Relaxed structures from a DFT study of the Σ3 (111)[1-10] symmetric tilt grain boundary in fluorite CoSi2

They can include metastable forms and reference structures, such as a clean host or a free molecule. Learned potentials proposed many of the starting structures, and made any amorphous part.

One form of the boundary (26 Co and 52 Si atoms), relaxed in r2SCAN:
78
Lattice="5.638 3.2551 0 -5.638 3.2551 0 0 0 27.1884" pbc="T T T"
Co -2.819 2.709 0.046
Co 0.943 2.714 0.038
Co 4.695 2.714 0.038
Si -0.937 1.628 0.815
Si -2.819 4.881 0.815
Si 0.937 4.883 0.815
Si -2.819 2.697 2.314
Si 0.953 2.719 2.311
Si 4.685 2.719 2.311
Co -0.919 1.638 3.15
Co -2.819 4.86 3.15
Co 0.919 4.893 3.15
Si -4.698 3.797 3.907
Si -0.94 3.797 3.907
Si 2.819 3.797 3.884
Si -1.053 1.561 5.321
Si 2.819 1.758 5.321
Si 1.053 4.816 5.321
Co 2.819 3.796 6.254
Si 0.94 0.543 6.719
Si -0.94 3.798 6.719
Co -0.892 1.657 7.48
Co -2.819 4.827 7.48
Co 0.892 4.912 7.48
Si -2.819 2.65 8.257
Si 0.995 2.745 8.255
Si 4.643 2.745 8.255
Si -0.928 1.634 9.786
Si -2.819 4.87 9.786
Si 0.928 4.889 9.786
Co -2.819 2.703 10.558
Co 0.948 2.718 10.559
Co 4.69 2.718 10.559
Si 0.939 0.543 11.325
Si -0.939 3.798 11.325
Si 2.819 3.798 11.338
Si -2.819 2.711 12.861
Si 0.941 2.714 12.861
Si 4.697 2.714 12.861
Co -4.695 3.796 13.632
Co -0.943 3.796 13.632
Co 2.819 3.801 13.641
Si -0.937 1.627 14.409
Si 2.819 1.63 14.409
Si 0.937 4.882 14.409
Si -4.685 3.791 15.905
Si -0.953 3.791 15.905
Si 2.819 3.813 15.908
Co -0.919 1.617 16.745
Co 2.819 1.651 16.745
Co 0.919 4.872 16.745
Si -2.819 2.713 17.478
Si 0.94 2.713 17.501
Si 4.698 2.713 17.501
Si -1.053 1.694 18.915
Si -2.819 4.753 18.915
Si 1.053 4.949 18.915
Co -2.819 2.714 19.848
Si 0.94 2.712 20.314
Si -0.94 5.967 20.314
Co -0.892 1.598 21.074
Co 2.819 1.683 21.075
Co 0.892 4.854 21.074
Si -4.643 3.765 21.849
Si -0.995 3.765 21.849
Si 2.819 3.86 21.851
Si -0.928 1.621 23.38
Si 2.819 1.64 23.38
Si 0.928 4.876 23.38
Co -4.69 3.792 24.153
Co -0.948 3.792 24.153
Co 2.819 3.807 24.153
Si -2.819 2.712 24.932
Si 0.939 2.712 24.919
Si 4.699 2.712 24.919
Si -4.697 3.796 26.455
Si -0.941 3.796 26.455
Si 2.819 3.8 26.455

One form of the boundary (26 Co and 52 Si atoms), relaxed in r2SCAN:
78
Lattice="7.5173 -6.5102 0 1.8793 3.2551 0 0 0 27.2182" pbc="T T T"
Si 7.505 -4.333 1.3
Si 1.864 -1.076 1.285
Si 5.623 -1.076 1.298
Co 3.738 -2.158 2.072
Co 7.506 -2.164 2.072
Co 1.871 1.09 2.061
Si 5.63 -3.251 2.844
Si 9.388 -3.25 2.826
Si 3.737 0.012 2.852
Si 3.749 -2.164 4.338
Si 7.533 -2.179 4.394
Si 1.812 1.124 4.367
Co 5.597 -3.232 5.147
Co 0.018 -0.011 5.119
Co 3.749 0.005 5.197
Si 1.847 -1.066 5.884
Si 5.644 -1.088 5.896
Co 7.542 -4.354 6.382
Si 5.775 -3.334 7.308
Si 9.264 -3.179 7.314
Si 3.742 0.01 7.325
Si 7.549 -4.358 8.744
Si 5.665 -1.101 8.737
Si 1.86 -1.074 8.751
Co 5.629 -3.25 9.484
Co 0.031 -0.018 9.522
Co 3.769 -0.006 9.454
Si 3.76 -2.171 10.327
Si 7.537 -2.181 10.316
Si 1.888 1.08 10.344
Si 5.647 -3.261 11.821
Si 0.012 -0.007 11.842
Si 3.77 -0.007 11.816
Co 3.765 -2.174 12.594
Co 7.524 -2.174 12.589
Co 1.898 1.074 12.61
Si 7.528 -4.346 13.366
Si 1.894 -1.094 13.383
Si 5.647 -1.09 13.374
Si 3.774 -2.179 14.907
Si 7.532 -2.179 14.894
Si 1.892 1.078 14.909
Co 7.525 -4.345 15.67
Co 1.89 -1.091 15.681
Co 5.659 -1.097 15.681
Si 0.009 -0.005 16.435
Si 5.66 -3.268 16.461
Si 3.766 -0.004 16.453
Si 5.648 -1.091 17.947
Si 7.585 -4.379 17.976
Si 1.863 -1.076 18.004
Co 9.378 -3.244 18.729
Co 5.647 -3.261 18.806
Co 3.799 -0.024 18.756
Si 3.753 -2.167 19.506
Si 7.55 -2.189 19.493
Co 1.855 1.099 19.991
Si 5.655 -3.265 20.934
Si 0.132 -0.076 20.923
Si 3.622 0.079 20.917
Si 3.732 -2.154 22.346
Si 7.537 -2.181 22.36
Si 1.848 1.103 22.353
Co 5.627 -3.249 23.063
Co 9.365 -3.237 23.132
Co 3.768 -0.005 23.093
Si 1.86 -1.074 23.925
Si 5.636 -1.084 23.936
Si 7.509 -4.335 23.953
Si 5.626 -3.248 25.425
Si 3.749 0.005 25.43
Si 9.384 -3.248 25.452
Co 7.498 -4.329 26.22
Co 1.872 -1.081 26.198
Co 5.631 -1.081 26.203
Si 3.75 -2.165 26.983
Si 7.502 -2.161 26.992
Si 1.869 1.091 26.976

One form of the boundary (52 Co and 104 Si atoms), relaxed in r2SCAN:
156
Lattice="5.638 3.2551 0 -5.638 9.7653 0 0 0 27.3006" pbc="T T T"
Si -0.934 3.802 0.084
Si 2.84 3.806 0.082
Si -2.815 7.044 0.133
Si 0.932 7.058 0.096
Si -4.695 10.306 0.117
Si -0.94 10.285 0.133
Co 0.965 2.727 0.841
Co 2.808 5.982 0.845
Co -0.929 5.964 0.898
Co -2.827 9.215 0.912
Co 0.943 9.213 0.913
Co -0.933 12.453 0.867
Si -0.932 1.635 1.587
Si 2.817 1.628 1.665
Si -2.805 4.879 1.668
Si 0.951 4.882 1.659
Si -0.942 8.127 1.681
Si 0.937 11.383 1.678
Si 0.945 2.714 3.115
Si 2.811 5.974 3.12
Si -0.953 12.465 3.129
Si -0.903 5.957 3.178
Si -2.84 9.234 3.18
Si 0.962 9.211 3.181
Co 4.694 4.875 3.828
Co 2.795 1.639 4.038
Co 0.96 4.839 4.018
Co -2.768 4.874 4.014
Co -4.704 8.152 4.036
Co -0.95 8.155 4.019
Si 0.957 7.042 4.746
Si -0.954 10.307 4.737
Si 0.816 0.615 4.82
Si -0.914 3.666 4.837
Si 2.927 3.878 4.835
Si -2.803 7.034 4.755
Co -0.935 1.62 6.168
Si 2.798 1.659 6.17
Si 0.969 5.021 6.19
Si 2.729 8.037 6.193
Si -0.806 8.072 6.189
Si 0.921 11.388 6.17
Co 0.942 7.058 7.136
Si 0.803 0.615 7.532
Si -0.917 3.661 7.507
Si 2.922 3.871 7.503
Si -2.821 7.047 7.605
Si -0.967 10.319 7.613
Co 2.779 1.643 8.302
Co 0.957 4.801 8.347
Co -0.993 8.184 8.348
Co 0.917 11.41 8.304
Co -2.724 4.904 8.354
Co 4.671 4.878 8.506
Si -0.849 5.998 9.117
Si 0.962 9.151 9.116
Si 0.93 2.712 9.221
Si 4.671 2.703 9.209
Si 2.751 6.009 9.172
Si -2.854 9.237 9.159
Si 2.802 1.627 10.671
Si -2.799 4.888 10.667
Si 0.947 4.88 10.678
Si 4.686 4.89 10.745
Si -0.951 8.134 10.661
Si 0.924 11.374 10.651
Co -0.923 5.97 11.438
Co -2.846 9.219 11.426
Co 0.939 9.214 11.42
Co 0.95 2.72 11.493
Co 2.798 5.984 11.485
Co -0.95 12.451 11.471
Si 0.925 0.537 12.218
Si -0.943 3.807 12.245
Si -2.818 7.046 12.194
Si 0.932 7.067 12.241
Si -0.95 10.279 12.2
Si 2.823 3.808 12.253
Si -0.932 5.962 13.747
Si -2.84 9.214 13.732
Si 0.934 9.219 13.735
Si 0.94 2.735 13.783
Si 4.695 2.715 13.767
Si 2.815 5.976 13.783
Co 0.933 0.567 14.517
Co -2.808 7.039 14.495
Co 0.929 7.057 14.548
Co -0.965 10.293 14.491
Co -0.943 3.807 14.563
Co 2.827 3.806 14.562
Si 0.932 11.385 15.237
Si -0.937 1.638 15.328
Si 0.942 4.893 15.331
Si -0.951 8.139 15.31
Si 2.805 8.142 15.319
Si -2.817 11.392 15.315
Si 0.953 0.556 16.779
Si -0.962 3.809 16.831
Si 2.84 3.786 16.83
Si -2.811 7.047 16.77
Si 0.903 7.064 16.829
Si -0.945 10.306 16.765
Co -4.694 8.146 17.479
Co 0.95 4.866 17.669
Co 4.704 4.868 17.686
Co 2.768 8.146 17.665
Co -0.96 8.181 17.669
Co -2.795 11.381 17.689
Si 0.954 2.713 18.388
Si -0.957 5.978 18.396
Si 2.803 5.986 18.406
Si -2.927 9.142 18.486
Si 0.914 9.355 18.487
Si -0.816 12.405 18.471
Si -0.921 1.633 19.821
Si 0.806 4.948 19.84
Si -2.729 4.984 19.843
Si -0.969 7.999 19.84
Co -4.703 8.146 19.818
Si -2.798 11.362 19.82
Co -0.942 5.963 20.786
Si -2.922 9.149 21.154
Si 0.917 9.36 21.157
Si -0.803 12.405 21.182
Si 0.967 2.701 21.264
Si 2.821 5.974 21.256
Co -0.917 1.61 21.954
Co 0.993 4.837 21.998
Co 2.724 8.117 22.004
Co -0.957 8.219 21.997
Co -2.779 11.378 21.953
Co -4.671 8.143 22.156
Si 2.854 3.783 22.809
Si -0.962 3.869 22.767
Si -2.751 7.012 22.823
Si 0.849 7.022 22.768
Si -4.671 10.317 22.859
Si -0.93 10.308 22.872
Si -0.924 1.646 24.301
Si 0.951 4.886 24.311
Si -0.947 8.14 24.328
Si 2.799 8.133 24.317
Si -2.802 11.393 24.321
Si -4.686 8.131 24.395
Co 0.95 0.57 25.121
Co -0.939 3.806 25.07
Co 2.846 3.801 25.076
Co -2.798 7.036 25.135
Co 0.923 7.05 25.088
Co -0.95 10.3 25.143
Si 2.818 5.974 25.844
Si 0.95 2.742 25.85
Si -0.932 5.954 25.891
Si -2.823 9.213 25.903
Si 0.943 9.213 25.895
Si -0.925 12.484 25.869

One form of the boundary (CoSi2), relaxed in r2SCAN:
{"group": "P6_3/mmc", "cell": {"a": 3.759, "c": 25.517}, "sites": [["Co", "2a", 0, 0, 0], ["Co", "2d", "1/3", "2/3", 0.75], ["Co", "4f", "1/3", "2/3", 0.1209], ["Si", "4e", 0, 0, 0.0896], ["Si", "4f", "1/3", "2/3", 0.0304], ["Si", "4f", "1/3", "2/3", 0.2062], ["Si", "4f", "1/3", "2/3", 0.6541]]}

One form of the boundary (CoSi2), relaxed in r2SCAN:
{"group": "Pmc2_1", "cell": {"a": 3.759, "b": 6.51, "c": 24.553}, "sites": [["Co", "2a", 0, 0.0742, 0.143], ["Co", "2a", 0, 0.1555, 0.7912], ["Co", "2a", 0, 0.2649, 0.5233], ["Co", "2a", 0, 0.4143, 0.8848], ["Co", "2b", 0.5, 0.095, 0.4001], ["Co", "2b", 0.5, 0.2502, 0.0184], ["Co", "2b", 0.5, 0.3553, 0.2563], ["Co", "2b", 0.5, 0.4327, 0.6563], ["Si", "2a", 0, 0.0668, 0.8762], ["Si", "2a", 0, 0.0788, 0.0495], ["Si", "2a", 0, 0.1147, 0.2375], ["Si", "2a", 0, 0.2666, 0.4293], ["Si", "2a", 0, 0.2673, 0.6159], ["Si", "2a", 0, 0.3985, 0.1767], ["Si", "2a", 0, 0.4099, 0.985], ["Si", "2a", 0, 0.4954, 0.7936], ["Si", "2b", 0.5, 0.0486, 0.3062], ["Si", "2b", 0.5, 0.0888, 0.666], ["Si", "2b", 0.5, 0.093, 0.4924], ["Si", "2b", 0.5, 0.2476, 0.1112], ["Si", "2b", 0.5, 0.2531, 0.9257], ["Si", "2b", 0.5, 0.2938, 0.7489], ["Si", "2b", 0.5, 0.4025, 0.3587], ["Si", "2b", 0.5, 0.4256, 0.5557]]}

One form of the boundary (CoSi2), relaxed in r2SCAN:
{"group": "P6_3mc", "cell": {"a": 3.759, "c": 30.493}, "sites": [["Co", "2a", 0, 0, 0.0044], ["Co", "2a", 0, 0, 0.3529], ["Co", "2b", "1/3", "2/3", 0.6075], ["Co", "2b", "1/3", "2/3", 0.7491], ["Co", "2b", "1/3", "2/3", 0.9007], ["Si", "2a", 0, 0, 0.0786], ["Si", "2a", 0, 0, 0.2773], ["Si", "2a", 0, 0, 0.4316], ["Si", "2b", "1/3", "2/3", 0.1304], ["Si", "2b", "1/3", "2/3", 0.2245], ["Si", "2b", "1/3", "2/3", 0.3782], ["Si", "2b", "1/3", "2/3", 0.5303], ["Si", "2b", "1/3", "2/3", 0.6781], ["Si", "2b", "1/3", "2/3", 0.8233], ["Si", "2b", "1/3", "2/3", 0.9786]]}

One form of the boundary (CoSi2), relaxed in r2SCAN:
{"group": "C222_1", "cell": {"a": 3.759, "b": 6.51, "c": 24.437}, "sites": [["Co", "8c", 0.2487, 0.4983, 0.3104], ["Co", "8c", 0.2487, 0.1666, 0.4366], ["Si", "8c", 0.2487, 0.1667, 0.5309], ["Si", "8c", 0.2488, 0.4998, 0.4054], ["Si", "8c", 0.2488, 0.1631, 0.3438], ["Si", "8c", 0.249, 0.1603, 0.7152]]}

The boundary's supercell (70 Co and 140 Si atoms), relaxed in r2SCAN:
210
Lattice="7.5173 6.5102 0 -1.8793 9.7653 0 0 0 30.4931" pbc="T T T"
Si 0.939 3.799 0.651
Si -0.941 7.054 0.651
Si 2.818 7.054 0.651
Si 6.577 7.054 0.651
Si 0.939 10.309 0.651
Si 4.698 10.309 0.651
Si 2.818 13.565 0.651
Si 0.939 1.629 2.085
Si -0.94 4.884 2.085
Si 2.818 4.884 2.084
Si 0.939 8.139 2.085
Si 4.698 8.139 2.085
Si 2.818 11.394 2.085
Si 4.698 14.649 2.085
Co 0.939 3.799 3.024
Co -0.94 7.054 3.025
Co 2.819 7.054 3.024
Co 6.577 7.054 3.025
Co 0.939 10.309 3.025
Co 4.698 10.309 3.025
Co 2.818 13.564 3.025
Si 2.818 2.714 3.712
Si 0.939 5.969 3.711
Si 4.698 5.969 3.712
Si -0.94 9.224 3.712
Si 2.818 9.224 3.712
Si 6.577 9.224 3.713
Si 4.698 12.479 3.712
Co 0.939 1.629 4.483
Co -0.94 4.884 4.483
Co 2.818 4.884 4.483
Co 0.939 8.139 4.483
Co 4.698 8.139 4.483
Co 2.818 11.394 4.483
Co 4.697 14.649 4.484
Si 0.939 3.799 5.386
Si -0.94 7.054 5.387
Si 2.818 7.054 5.387
Si 6.577 7.054 5.387
Si 0.939 10.309 5.387
Si 4.698 10.309 5.387
Si 2.818 13.564 5.387
Si 0.94 1.629 6.786
Si -0.94 4.884 6.787
Si 2.819 4.884 6.786
Si 0.939 8.139 6.786
Si 4.698 8.139 6.786
Si 2.819 11.394 6.787
Si 4.698 14.649 6.787
Co 0.94 3.799 7.646
Co -0.94 7.054 7.647
Co 2.818 7.054 7.647
Co 6.577 7.054 7.647
Co 0.94 10.309 7.647
Co 4.699 10.309 7.647
Co 2.819 13.564 7.647
Si 2.819 2.713 8.396
Si 0.939 5.968 8.396
Si 4.698 5.969 8.395
Si -0.94 9.224 8.395
Si 2.819 9.224 8.396
Si 6.578 9.223 8.395
Si 4.698 12.479 8.396
Si 0.938 3.797 9.815
Si -0.94 7.053 9.815
Si 2.82 7.053 9.815
Si 6.578 7.051 9.815
Si 0.942 10.308 9.815
Si 4.699 10.308 9.815
Si 2.819 13.562 9.815
Si 2.82 2.71 11.269
Si 0.941 5.966 11.269
Si 4.699 5.966 11.27
Si -0.939 9.221 11.269
Si 2.82 9.221 11.27
Si 6.578 9.221 11.27
Si 4.699 12.476 11.269
Co 0.941 3.795 11.966
Co -0.939 7.051 11.966
Co 2.82 7.051 11.966
Co 6.579 7.051 11.966
Co 0.941 10.305 11.966
Co 4.699 10.306 11.966
Co 2.82 13.561 11.966
Si -0.938 4.881 12.85
Si 2.82 11.391 12.85
Si 0.941 1.625 12.85
Si 2.82 4.881 12.85
Si 0.941 8.136 12.85
Si 4.699 8.136 12.85
Si 4.699 14.646 12.85
Si 0.94 3.796 14.322
Si -0.939 7.051 14.322
Si 2.82 7.051 14.322
Si 6.579 7.051 14.322
Si 0.94 10.306 14.322
Si 4.699 10.307 14.322
Si 2.82 13.561 14.322
Co 0.94 1.626 15.112
Co -0.939 4.881 15.111
Co 2.819 4.881 15.112
Co 0.94 8.136 15.112
Co 4.699 8.136 15.112
Co 2.82 11.391 15.112
Co 4.699 14.646 15.112
Si 2.82 2.711 15.898
Si 0.94 5.966 15.898
Si 4.699 5.966 15.898
Si -0.939 9.221 15.898
Si 2.82 9.221 15.897
Si 6.578 9.221 15.898
Si 4.699 12.477 15.897
Si 0.94 1.626 17.331
Si -0.939 4.882 17.331
Si 2.82 4.881 17.331
Si 0.94 8.136 17.331
Si 4.699 8.136 17.331
Si 2.82 11.391 17.331
Si 4.699 14.647 17.331
Co 2.82 2.711 18.271
Co 0.94 5.966 18.271
Co 4.699 5.966 18.271
Co -0.939 9.222 18.271
Co 2.819 9.221 18.271
Co 6.578 9.222 18.272
Co 4.699 12.477 18.271
Si 0.94 3.796 18.958
Si -0.939 7.052 18.959
Si 2.82 7.051 18.958
Si 6.578 7.052 18.958
Si 0.94 10.307 18.959
Si 4.699 10.306 18.958
Si 2.82 13.561 18.958
Co 0.941 1.626 19.73
Co -0.939 4.881 19.73
Co 2.82 4.881 19.73
Co 0.94 8.137 19.729
Co 4.699 8.137 19.73
Co 2.82 11.391 19.729
Co 4.699 14.646 19.73
Si 2.82 2.711 20.633
Si 0.94 5.966 20.633
Si 4.699 5.966 20.633
Si -0.939 9.222 20.633
Si 2.82 9.222 20.633
Si 6.578 9.221 20.633
Si 4.699 12.477 20.633
Si 0.94 1.626 22.033
Si -0.94 4.881 22.033
Si 2.819 4.882 22.033
Si 0.94 8.136 22.033
Si 4.699 8.137 22.033
Si 2.819 11.391 22.033
Si 4.698 14.647 22.033
Co 2.819 2.711 22.894
Co 0.939 5.966 22.893
Co 4.698 5.966 22.894
Co -0.939 9.221 22.894
Co 2.819 9.221 22.893
Co 6.578 9.221 22.894
Co 4.698 12.477 22.893
Si 0.94 3.797 23.643
Si -0.94 7.052 23.642
Si 2.819 7.052 23.642
Si 6.578 7.051 23.642
Si 0.94 10.307 23.642
Si 4.698 10.307 23.643
Si 2.819 13.562 23.642
Si 2.819 2.713 25.062
Si 0.939 5.967 25.062
Si 4.696 5.968 25.062
Si -0.94 9.224 25.062
Si 2.818 9.223 25.062
Si 6.578 9.222 25.062
Si 4.7 12.478 25.062
Si 0.939 3.799 26.516
Si -0.94 7.055 26.516
Si 2.818 7.055 26.516
Si 6.577 7.054 26.516
Si 0.939 10.31 26.517
Si 4.697 10.309 26.516
Si 2.818 13.565 26.516
Co 2.818 2.715 27.213
Co 0.939 5.97 27.213
Co 4.697 5.97 27.213
Co -0.941 9.225 27.213
Co 2.818 9.225 27.213
Co 6.577 9.225 27.213
Co 4.697 12.48 27.212
Si 0.939 1.629 28.097
Si 2.818 4.885 28.096
Si 0.939 8.139 28.097
Si 4.697 8.14 28.097
Si 2.818 11.395 28.097
Si 6.576 11.395 28.096
Si 4.697 14.65 28.097
Si 2.818 2.714 29.569
Si 0.939 5.969 29.569
Si 4.698 5.969 29.569
Si -0.941 9.224 29.569
Si 2.818 9.224 29.569
Si 6.577 9.224 29.569
Si 4.698 12.479 29.569
Co 0.939 1.629 30.358
Co -0.94 4.884 30.358
Co 2.818 4.884 30.358
Co 0.939 8.139 30.358
Co 4.698 8.139 30.358
Co 2.818 11.395 30.358
Co 4.698 14.65 30.358

The cleaved cell (10 Co and 20 Si atoms), relaxed in r2SCAN:
30
Lattice="3.7587 0 0 1.8793 3.2551 0 0 0 43.4931" pbc="T T F"
Si 2.815 2.718 7.209
Co 2.815 0.548 7.88
Si 4.695 1.633 8.662
Si 2.815 0.548 10.158
Co 4.695 1.633 10.982
Si 2.815 2.718 11.732
Si 4.695 1.633 13.188
Co 2.815 2.718 14.137
Si 2.815 0.548 14.813
Co 4.695 1.633 15.587
Si 2.815 2.718 16.491
Si 4.695 1.633 17.892
Co 2.815 2.718 18.752
Si 2.815 0.548 19.506
Si 2.815 2.718 20.92
Si 2.815 0.548 22.368
Co 2.815 2.718 23.074
Si 4.695 1.633 23.956
Si 2.815 2.718 25.425
Co 4.695 1.633 26.22
Si 2.815 0.548 27.015
Si 4.695 1.633 28.443
Co 2.815 0.548 29.375
Si 2.815 2.718 30.091
Co 4.695 1.633 30.812
Si 2.815 0.548 31.764
Si 4.695 1.633 33.168
Co 2.815 0.548 33.986
Si 2.815 2.718 34.891
Si 2.815 0.548 36.284

The cleaved cell (10 Co and 20 Si atoms), relaxed in r2SCAN:
30
Lattice="3.7587 0 0 1.8793 3.2551 0 0 0 43.4931" pbc="T T F"
Si 2.827 0.568 7.191
Si 2.827 2.738 8.634
Co 2.827 0.567 9.483
Si 4.706 1.652 10.334
Si 2.826 0.566 11.786
Co 4.705 1.65 12.635
Si 2.825 2.735 13.397
Si 4.703 1.648 14.84
Co 2.823 2.732 15.79
Si 2.823 0.561 16.464
Co 4.702 1.646 17.241
Si 2.822 2.73 18.147
Si 4.699 1.641 19.546
Co 2.819 2.725 20.408
Si 2.818 0.554 21.16
Si 2.814 2.717 22.577
Si 2.811 0.54 24.027
Co 2.81 2.71 24.729
Si 4.689 1.624 25.611
Si 2.808 2.705 27.087
Co 4.687 1.62 27.873
Si 2.807 0.534 28.672
Si 4.685 1.617 30.101
Co 2.805 0.531 31.026
Si 2.805 2.701 31.771
Co 4.684 1.615 32.466
Si 2.805 0.53 33.41
Si 4.684 1.614 34.857
Co 2.804 0.528 35.616
Si 2.804 2.699 36.302
